Relaxed structures from a DFT study of HCl adsorbed on fluorinated α-Al2O3(1-102), with 8.2 terminal F and 8.2 bridging F per nm²

They can include metastable forms and reference structures, such as a clean host or a free molecule. Learned potentials proposed many of the starting structures, and made any amorphous part.

A slab (Al60ClF40HO70), relaxed in r2SCAN+rVV10 with the first 60 atoms held:
172
Lattice="10.7983 0 0 0.6738 11.2722 0 0 0 29" pbc="T T F"
F 8.85 0.266 5
F 0.411 1.904 5.001
F 4.666 2.52 5.001
F 7.024 4.159 5.001
F 0.482 4.775 5.001
F 2.84 6.413 5.001
F 7.095 7.029 5
F 9.453 8.667 5.001
F 2.911 9.284 5.001
F 5.269 10.922 5.001
F 1.98 0.335 6.452
F 6.678 0.714 6.452
F 8.594 2.59 6.452
F 2.493 2.968 6.452
F 4.409 4.844 6.452
F 9.107 5.222 6.452
F 11.023 7.099 6.452
F 4.922 7.477 6.452
F 6.838 9.353 6.452
F 0.738 9.731 6.452
Al 8.525 0.551 6.565
Al 0.829 1.789 6.566
Al 4.34 2.805 6.566
Al 7.442 4.043 6.566
Al 10.954 5.06 6.566
Al 3.258 6.297 6.566
Al 6.769 7.314 6.565
Al 9.871 8.552 6.565
Al 2.585 9.569 6.565
Al 5.686 10.806 6.566
O 10.213 0.896 7.395
O 4.372 1.134 7.395
O 6.029 3.15 7.395
O 10.986 3.389 7.395
O 1.844 5.405 7.395
O 6.801 5.643 7.395
O 8.458 7.659 7.395
O 2.617 7.898 7.395
O 4.273 9.914 7.395
O 9.231 10.152 7.395
Al 2.865 0.33 8.176
Al 6.187 1.45 8.176
Al 9.479 2.585 8.176
Al 2.002 3.704 8.176
Al 5.295 4.839 8.176
Al 8.616 5.959 8.176
Al 1.11 7.094 8.176
Al 4.431 8.213 8.176
Al 7.724 9.348 8.176
Al 11.045 10.468 8.176
O 8.004 1.367 8.489
O 1.796 1.802 8.488
O 3.819 3.622 8.489
O 8.411 4.057 8.489
O 10.433 5.876 8.489
O 4.226 6.311 8.489
O 6.248 8.13 8.489
O 10.84 8.565 8.489
O 2.063 10.385 8.489
O 6.655 10.82 8.489
O 5.492 1.727 9.85
O 10.092 2.157 9.851
O 1.307 3.98 9.851
O 5.908 4.412 9.85
O 7.922 6.236 9.851
O 1.723 6.666 9.851
O 3.737 8.49 9.851
O 8.337 8.92 9.851
O 10.351 10.744 9.851
O 4.152 11.175 9.85
Al 8.59 0.929 10.191
Al 1.108 2.051 10.191
Al 4.405 3.184 10.191
Al 7.723 4.306 10.192
Al 11.019 5.438 10.191
Al 3.538 6.56 10.191
Al 6.835 7.693 10.192
Al 10.151 8.814 10.191
Al 2.65 9.947 10.191
Al 5.967 11.069 10.191
O 7.099 0.092 10.909
O 1.23 0.346 10.912
O 2.914 2.348 10.911
O 7.845 2.601 10.912
O 9.528 4.601 10.912
O 3.66 4.855 10.911
O 5.344 6.857 10.911
O 10.273 7.109 10.912
O 1.159 9.112 10.914
O 6.09 9.364 10.914
Al 3.037 0.643 11.632
Al 6.353 1.765 11.631
Al 9.651 2.897 11.634
Al 2.169 4.019 11.634
Al 5.467 5.152 11.632
Al 8.782 6.274 11.633
Al 1.283 7.405 11.632
Al 4.598 8.528 11.633
Al 7.895 9.662 11.635
Al 11.21 10.784 11.634
O 4.851 0.536 11.972
O 9.45 0.968 11.978
O 0.666 2.791 11.977
O 5.267 3.222 11.974
O 7.281 5.046 11.975
O 1.082 5.476 11.975
O 3.097 7.3 11.975
O 7.696 7.732 11.976
O 9.709 9.556 11.977
O 3.511 9.985 11.975
O 2.347 0.893 13.332
O 6.94 1.324 13.327
O 8.962 3.147 13.337
O 2.757 3.583 13.335
O 4.778 5.402 13.329
O 9.37 5.835 13.334
O 0.594 7.655 13.331
O 5.188 8.093 13.335
O 7.21 9.915 13.341
O 0.999 10.348 13.338
Al 5.468 0.117 13.649
Al 4.575 3.5 13.65
Al 0.386 5.753 13.649
Al 3.713 6.87 13.649
Al 10.322 9.121 13.649
Al 2.819 10.262 13.649
Al 8.747 1.249 13.651
Al 1.281 2.363 13.652
Al 7.893 4.617 13.651
Al 7.002 8.007 13.651
O 10.566 1.561 14.44
O 4.73 1.795 14.425
O 6.388 3.817 14.432
O 0.546 4.053 14.434
O 2.203 6.07 14.432
O 7.161 6.307 14.436
O 8.815 8.322 14.428
O 2.976 8.562 14.431
O 4.636 10.579 14.431
O 9.588 10.822 14.44
Al 11.282 11.156 15.243
Al 3.322 0.906 15.259
Al 6.404 2.152 15.291
Al 9.933 3.164 15.265
Al 2.236 4.4 15.259
Al 5.75 5.411 15.271
Al 8.847 6.655 15.263
Al 1.566 7.668 15.259
Al 4.665 8.909 15.258
Al 8.175 9.926 15.26
F 6.359 0.119 15.389
F 8.243 1.994 15.38
F 2.169 2.357 15.372
F 4.082 4.245 15.37
F 8.785 4.612 15.377
F 10.695 6.491 15.369
F 4.596 6.867 15.369
F 6.513 8.751 15.376
F 11.208 9.117 15.366
F 2.331 10.997 15.365
F 10.34 0.121 16.834
F 3.723 0.772 16.827
F 5.926 2.541 16.793
F 10.362 3.018 16.824
F 1.908 4.68 16.824
F 6.172 5.332 16.835
F 8.536 6.929 16.832
F 1.972 7.556 16.828
F 4.338 9.182 16.825
F 8.63 9.764 16.811
H 8.993 0.534 18.436
Cl 7.908 1.209 18.552

A slab (Al60ClF40HO70), relaxed in r2SCAN+rVV10 with the first 60 atoms held:
172
Lattice="10.7983 0 0 0.6738 11.2722 0 0 0 29" pbc="T T F"
F 8.85 0.266 5
F 0.411 1.904 5.001
F 4.666 2.52 5.001
F 7.024 4.159 5.001
F 0.482 4.775 5.001
F 2.84 6.413 5.001
F 7.095 7.029 5
F 9.453 8.667 5.001
F 2.911 9.284 5.001
F 5.269 10.922 5.001
F 1.98 0.335 6.452
F 6.678 0.714 6.452
F 8.594 2.59 6.452
F 2.493 2.968 6.452
F 4.409 4.844 6.452
F 9.107 5.222 6.452
F 11.023 7.099 6.452
F 4.922 7.477 6.452
F 6.838 9.353 6.452
F 0.738 9.731 6.452
Al 8.525 0.551 6.565
Al 0.829 1.789 6.566
Al 4.34 2.805 6.566
Al 7.442 4.043 6.566
Al 10.954 5.06 6.566
Al 3.258 6.297 6.566
Al 6.769 7.314 6.565
Al 9.871 8.552 6.565
Al 2.585 9.569 6.565
Al 5.686 10.806 6.566
O 10.213 0.896 7.395
O 4.372 1.134 7.395
O 6.029 3.15 7.395
O 10.986 3.389 7.395
O 1.844 5.405 7.395
O 6.801 5.643 7.395
O 8.458 7.659 7.395
O 2.617 7.898 7.395
O 4.273 9.914 7.395
O 9.231 10.152 7.395
Al 2.865 0.33 8.176
Al 6.187 1.45 8.176
Al 9.479 2.585 8.176
Al 2.002 3.704 8.176
Al 5.295 4.839 8.176
Al 8.616 5.959 8.176
Al 1.11 7.094 8.176
Al 4.431 8.213 8.176
Al 7.724 9.348 8.176
Al 11.045 10.468 8.176
O 8.004 1.367 8.489
O 1.796 1.802 8.488
O 3.819 3.622 8.489
O 8.411 4.057 8.489
O 10.433 5.876 8.489
O 4.226 6.311 8.489
O 6.248 8.13 8.489
O 10.84 8.565 8.489
O 2.063 10.385 8.489
O 6.655 10.82 8.489
O 5.492 1.726 9.85
O 5.908 4.412 9.85
O 10.093 2.157 9.851
O 1.308 3.981 9.851
O 7.922 6.236 9.85
O 1.723 6.666 9.851
O 3.736 8.49 9.851
O 8.337 8.921 9.85
O 10.351 10.744 9.851
O 4.152 11.175 9.851
Al 8.59 0.929 10.192
Al 1.109 2.052 10.192
Al 4.405 3.183 10.191
Al 7.722 4.305 10.191
Al 11.02 5.438 10.191
Al 3.538 6.56 10.192
Al 6.834 7.693 10.191
Al 10.152 8.814 10.191
Al 2.65 9.947 10.192
Al 5.966 11.069 10.191
O 7.099 0.093 10.911
O 1.231 0.347 10.913
O 2.914 2.348 10.913
O 7.844 2.6 10.912
O 9.529 4.602 10.91
O 3.659 4.855 10.91
O 5.343 6.857 10.912
O 10.275 7.11 10.913
O 1.159 9.111 10.912
O 6.088 9.364 10.912
Al 3.037 0.643 11.635
Al 6.353 1.765 11.632
Al 9.651 2.898 11.633
Al 2.17 4.02 11.635
Al 5.466 5.152 11.631
Al 8.781 6.274 11.631
Al 1.283 7.406 11.634
Al 4.597 8.528 11.635
Al 7.895 9.66 11.633
Al 11.212 10.784 11.633
O 4.851 0.536 11.976
O 9.451 0.968 11.976
O 0.668 2.792 11.976
O 5.266 3.221 11.972
O 7.28 5.046 11.973
O 1.083 5.477 11.977
O 3.097 7.3 11.978
O 7.695 7.731 11.974
O 9.709 9.555 11.975
O 3.511 9.985 11.978
O 2.349 0.895 13.337
O 6.94 1.327 13.332
O 8.961 3.148 13.334
O 2.759 3.586 13.34
O 4.775 5.399 13.328
O 9.369 5.836 13.327
O 0.597 7.657 13.338
O 5.185 8.091 13.337
O 7.206 9.91 13.334
O 1.001 10.346 13.332
Al 5.466 0.109 13.649
Al 8.754 1.247 13.649
Al 4.577 3.505 13.649
Al 7.892 4.62 13.648
Al 0.381 5.749 13.648
Al 7.001 8.007 13.65
Al 10.32 9.129 13.649
Al 1.28 2.365 13.652
Al 3.718 6.867 13.652
Al 2.816 10.262 13.653
O 10.571 1.562 14.434
O 4.729 1.802 14.433
O 6.383 3.812 14.425
O 0.546 4.051 14.427
O 2.207 6.072 14.439
O 7.16 6.31 14.431
O 8.814 8.325 14.433
O 2.978 8.558 14.44
O 4.631 10.579 14.434
O 9.587 10.819 14.432
Al 1.553 7.67 15.243
Al 3.319 0.909 15.26
Al 6.416 2.147 15.262
Al 9.932 3.163 15.26
Al 2.237 4.4 15.26
Al 5.76 5.407 15.289
Al 8.841 6.653 15.268
Al 4.665 8.911 15.265
Al 8.177 9.925 15.262
Al 11.274 11.165 15.262
F 6.349 0.104 15.369
F 8.261 1.984 15.371
F 2.17 2.365 15.376
F 4.088 4.251 15.39
F 8.787 4.62 15.368
F 10.69 6.486 15.364
F 4.618 6.857 15.38
F 6.508 8.749 15.378
F 11.203 9.127 15.366
F 2.322 10.999 15.371
F 10.282 0.168 16.829
F 3.724 0.785 16.827
F 6.08 2.413 16.827
F 10.333 3.039 16.828
F 1.847 4.689 16.811
F 6.35 5.226 16.791
F 8.55 6.965 16.834
F 1.9 7.577 16.833
F 4.31 9.19 16.825
F 8.589 9.819 16.828
Cl 4.148 6.141 18.547
H 2.982 6.669 18.451

A slab (Al60ClF40HO70), relaxed in r2SCAN+rVV10 with the first 60 atoms held:
172
Lattice="10.7983 0 0 0.6738 11.2722 0 0 0 29" pbc="T T F"
F 8.85 0.266 5
F 0.411 1.904 5.001
F 4.666 2.52 5.001
F 7.024 4.159 5.001
F 0.482 4.775 5.001
F 2.84 6.413 5.001
F 7.095 7.029 5
F 9.453 8.667 5.001
F 2.911 9.284 5.001
F 5.269 10.922 5.001
F 1.98 0.335 6.452
F 6.678 0.714 6.452
F 8.594 2.59 6.452
F 2.493 2.968 6.452
F 4.409 4.844 6.452
F 9.107 5.222 6.452
F 11.023 7.099 6.452
F 4.922 7.477 6.452
F 6.838 9.353 6.452
F 0.738 9.731 6.452
Al 8.525 0.551 6.565
Al 0.829 1.789 6.566
Al 4.34 2.805 6.566
Al 7.442 4.043 6.566
Al 10.954 5.06 6.566
Al 3.258 6.297 6.566
Al 6.769 7.314 6.565
Al 9.871 8.552 6.565
Al 2.585 9.569 6.565
Al 5.686 10.806 6.566
O 10.213 0.896 7.395
O 4.372 1.134 7.395
O 6.029 3.15 7.395
O 10.986 3.389 7.395
O 1.844 5.405 7.395
O 6.801 5.643 7.395
O 8.458 7.659 7.395
O 2.617 7.898 7.395
O 4.273 9.914 7.395
O 9.231 10.152 7.395
Al 2.865 0.33 8.176
Al 6.187 1.45 8.176
Al 9.479 2.585 8.176
Al 2.002 3.704 8.176
Al 5.295 4.839 8.176
Al 8.616 5.959 8.176
Al 1.11 7.094 8.176
Al 4.431 8.213 8.176
Al 7.724 9.348 8.176
Al 11.045 10.468 8.176
O 8.004 1.367 8.489
O 1.796 1.802 8.488
O 3.819 3.622 8.489
O 8.411 4.057 8.489
O 10.433 5.876 8.489
O 4.226 6.311 8.489
O 6.248 8.13 8.489
O 10.84 8.565 8.489
O 2.063 10.385 8.489
O 6.655 10.82 8.489
O 1.723 6.666 9.85
O 5.493 1.727 9.851
O 10.092 2.157 9.851
O 1.307 3.98 9.85
O 5.908 4.411 9.851
O 7.922 6.236 9.851
O 3.737 8.491 9.85
O 8.337 8.921 9.851
O 10.35 10.744 9.851
O 4.152 11.175 9.85
Al 8.59 0.93 10.192
Al 1.108 2.051 10.191
Al 4.405 3.184 10.192
Al 7.723 4.306 10.192
Al 11.019 5.438 10.191
Al 3.538 6.559 10.191
Al 6.835 7.692 10.191
Al 10.152 8.815 10.191
Al 2.649 9.947 10.191
Al 5.967 11.069 10.192
O 7.099 0.093 10.912
O 1.23 0.346 10.912
O 2.914 2.347 10.911
O 7.845 2.601 10.913
O 9.528 4.603 10.914
O 3.66 4.855 10.912
O 5.344 6.856 10.91
O 10.273 7.109 10.91
O 1.159 9.111 10.912
O 6.09 9.364 10.913
Al 3.036 0.642 11.633
Al 6.353 1.766 11.633
Al 9.651 2.897 11.635
Al 2.168 4.019 11.632
Al 5.467 5.152 11.633
Al 8.784 6.274 11.635
Al 1.281 7.406 11.631
Al 4.597 8.529 11.631
Al 7.897 9.66 11.634
Al 11.211 10.783 11.635
O 4.851 0.537 11.975
O 9.451 0.967 11.978
O 0.666 2.791 11.976
O 5.267 3.223 11.976
O 7.282 5.046 11.976
O 1.081 5.475 11.973
O 3.095 7.3 11.973
O 7.697 7.731 11.977
O 9.711 9.555 11.978
O 3.51 9.986 11.974
O 2.347 0.892 13.334
O 6.941 1.328 13.332
O 8.963 3.15 13.337
O 2.755 3.582 13.332
O 4.777 5.403 13.334
O 9.373 5.84 13.34
O 0.59 7.654 13.328
O 5.184 8.091 13.327
O 7.21 9.912 13.338
O 1.001 10.345 13.337
Al 5.462 0.111 13.65
Al 1.282 2.363 13.65
Al 4.569 3.501 13.649
Al 0.393 5.759 13.65
Al 3.708 6.875 13.648
Al 6.995 8.004 13.648
Al 2.817 10.261 13.65
Al 8.756 1.245 13.653
Al 7.894 4.619 13.652
Al 10.331 9.122 13.652
O 10.571 1.561 14.434
O 4.729 1.802 14.432
O 6.386 3.816 14.434
O 0.545 4.056 14.433
O 2.199 6.067 14.425
O 7.16 6.305 14.428
O 8.821 8.326 14.439
O 2.976 8.564 14.432
O 4.629 10.579 14.433
O 9.592 10.812 14.44
Al 8.167 9.924 15.243
Al 3.319 0.907 15.262
Al 6.415 2.147 15.262
Al 9.933 3.163 15.26
Al 2.232 4.402 15.262
Al 5.748 5.417 15.26
Al 8.85 6.654 15.261
Al 1.577 7.662 15.29
Al 4.656 8.907 15.269
Al 11.279 11.165 15.266
F 6.345 0.11 15.366
F 8.262 1.982 15.371
F 2.165 2.359 15.369
F 4.077 4.239 15.371
F 8.783 4.619 15.376
F 10.702 6.506 15.389
F 4.603 6.874 15.368
F 6.506 8.741 15.364
F 11.232 9.111 15.381
F 2.324 11.004 15.378
F 10.249 0.169 16.826
F 3.732 0.802 16.829
F 6.097 2.423 16.83
F 10.337 3.039 16.827
F 1.895 4.667 16.827
F 6.151 5.293 16.828
F 8.464 6.946 16.812
F 2.168 7.48 16.792
F 4.367 9.22 16.835
F 8.514 9.832 16.832
H 9.604 8.931 18.445
Cl 10.769 8.405 18.555

A slab (Al60ClF40HO70), relaxed in r2SCAN+rVV10 with the first 60 atoms held:
172
Lattice="10.7983 0 0 0.6738 11.2722 0 0 0 29" pbc="T T F"
F 8.85 0.266 5
F 0.411 1.904 5.001
F 4.666 2.52 5.001
F 7.024 4.159 5.001
F 0.482 4.775 5.001
F 2.84 6.413 5.001
F 7.095 7.029 5
F 9.453 8.667 5.001
F 2.911 9.284 5.001
F 5.269 10.922 5.001
F 1.98 0.335 6.452
F 6.678 0.714 6.452
F 8.594 2.59 6.452
F 2.493 2.968 6.452
F 4.409 4.844 6.452
F 9.107 5.222 6.452
F 11.023 7.099 6.452
F 4.922 7.477 6.452
F 6.838 9.353 6.452
F 0.738 9.731 6.452
Al 8.525 0.551 6.565
Al 0.829 1.789 6.566
Al 4.34 2.805 6.566
Al 7.442 4.043 6.566
Al 10.954 5.06 6.566
Al 3.258 6.297 6.566
Al 6.769 7.314 6.565
Al 9.871 8.552 6.565
Al 2.585 9.569 6.565
Al 5.686 10.806 6.566
O 10.213 0.896 7.395
O 4.372 1.134 7.395
O 6.029 3.15 7.395
O 10.986 3.389 7.395
O 1.844 5.405 7.395
O 6.801 5.643 7.395
O 8.458 7.659 7.395
O 2.617 7.898 7.395
O 4.273 9.914 7.395
O 9.231 10.152 7.395
Al 2.865 0.33 8.176
Al 6.187 1.45 8.176
Al 9.479 2.585 8.176
Al 2.002 3.704 8.176
Al 5.295 4.839 8.176
Al 8.616 5.959 8.176
Al 1.11 7.094 8.176
Al 4.431 8.213 8.176
Al 7.724 9.348 8.176
Al 11.045 10.468 8.176
O 8.004 1.367 8.489
O 1.796 1.802 8.488
O 3.819 3.622 8.489
O 8.411 4.057 8.489
O 10.433 5.876 8.489
O 4.226 6.311 8.489
O 6.248 8.13 8.489
O 10.84 8.565 8.489
O 2.063 10.385 8.489
O 6.655 10.82 8.489
O 7.922 6.236 9.85
O 8.338 8.921 9.85
O 5.492 1.727 9.85
O 10.092 2.157 9.851
O 1.308 3.981 9.851
O 5.907 4.412 9.85
O 1.723 6.665 9.851
O 3.736 8.489 9.851
O 10.351 10.745 9.851
O 4.152 11.175 9.851
Al 8.591 0.93 10.192
Al 1.108 2.051 10.191
Al 4.405 3.184 10.191
Al 7.722 4.306 10.191
Al 11.019 5.438 10.191
Al 3.538 6.56 10.192
Al 6.835 7.693 10.191
Al 10.152 8.814 10.191
Al 2.65 9.946 10.191
Al 5.967 11.069 10.191
O 7.1 0.094 10.911
O 1.23 0.346 10.912
O 2.914 2.348 10.913
O 7.845 2.601 10.914
O 9.529 4.601 10.91
O 3.659 4.855 10.912
O 5.343 6.857 10.912
O 10.274 7.11 10.912
O 1.159 9.11 10.912
O 6.089 9.364 10.91
Al 3.038 0.642 11.632
Al 6.354 1.765 11.633
Al 9.65 2.899 11.635
Al 2.167 4.021 11.634
Al 5.466 5.152 11.632
Al 8.782 6.274 11.631
Al 1.282 7.405 11.634
Al 4.598 8.528 11.633
Al 7.896 9.661 11.632
Al 11.211 10.783 11.633
O 4.853 0.537 11.975
O 9.451 0.969 11.976
O 0.666 2.792 11.977
O 5.266 3.221 11.975
O 7.28 5.045 11.972
O 1.081 5.477 11.978
O 3.096 7.3 11.977
O 7.696 7.731 11.974
O 9.71 9.555 11.975
O 3.511 9.985 11.975
O 2.349 0.892 13.331
O 6.943 1.329 13.335
O 8.965 3.152 13.34
O 2.755 3.585 13.338
O 4.777 5.402 13.332
O 9.369 5.833 13.327
O 0.593 7.656 13.337
O 5.186 8.092 13.335
O 7.207 9.911 13.329
O 1.001 10.344 13.334
Al 5.468 0.107 13.649
Al 1.279 2.357 13.649
Al 4.575 3.499 13.649
Al 7.897 4.625 13.649
Al 7.004 8.009 13.649
Al 2.815 10.262 13.649
Al 8.758 1.244 13.651
Al 0.379 5.757 13.652
Al 3.71 6.872 13.651
Al 10.323 9.127 13.651
O 10.57 1.559 14.428
O 4.732 1.799 14.431
O 6.392 3.815 14.431
O 0.546 4.059 14.44
O 2.198 6.07 14.439
O 7.159 6.304 14.425
O 8.817 8.326 14.432
O 2.976 8.562 14.433
O 4.632 10.579 14.431
O 9.59 10.816 14.436
Al 2.24 4.393 15.243
Al 3.321 0.904 15.26
Al 6.42 2.145 15.259
Al 9.931 3.163 15.261
Al 5.751 5.415 15.259
Al 8.834 6.66 15.288
Al 1.564 7.673 15.265
Al 4.665 8.909 15.258
Al 8.179 9.92 15.27
Al 11.276 11.165 15.264
F 6.352 0.104 15.368
F 8.268 1.987 15.376
F 2.166 2.353 15.366
F 4.087 4.234 15.364
F 8.787 4.628 15.388
F 10.673 6.503 15.38
F 4.598 6.866 15.372
F 6.511 8.754 15.37
F 11.214 9.121 15.377
F 2.326 11 15.369
F 10.291 0.166 16.833
F 3.728 0.793 16.828
F 6.094 2.419 16.825
F 10.384 3.003 16.813
F 1.971 4.631 16.834
F 6.152 5.282 16.826
F 8.359 7.046 16.792
F 1.996 7.529 16.824
F 4.338 9.19 16.824
F 8.601 9.84 16.835
H 0.634 5.062 18.465
Cl 10.347 5.74 18.562
